Relaxed surfaces of N2Ni2Na2K (Cmmm)

Miller indices refer to the conventional cell with roughly a = 4.5 Å, b = 14.6 Å, c = 3.4 Å. A slab's termination, or an adsorbate's site, needn't be the most stable one. Unless it was free, the lattice is the bulk crystal's, which may come from another functional.

A (010) slab (2 K, 4 N, 4 Na and 4 Ni atoms), relaxed in r2SCAN+rVV10:
14
Lattice="3.4081 0 0 0 4.4008 0 0 0 30.0264" pbc="T T F"
Na 0 0 7.747
N 0 2.2 8.81
Ni 1.704 2.2 8.768
K 0 0 10.976
N 0 2.2 13.165
Ni 1.704 2.2 13.18
Na 0 0 14.192
Na 0 2.2 15.834
Ni 1.704 0 16.846
N 0 0 16.862
K 0 2.2 19.05
N 0 0 21.217
Ni 1.704 0 21.259
Na 0 2.2 22.28
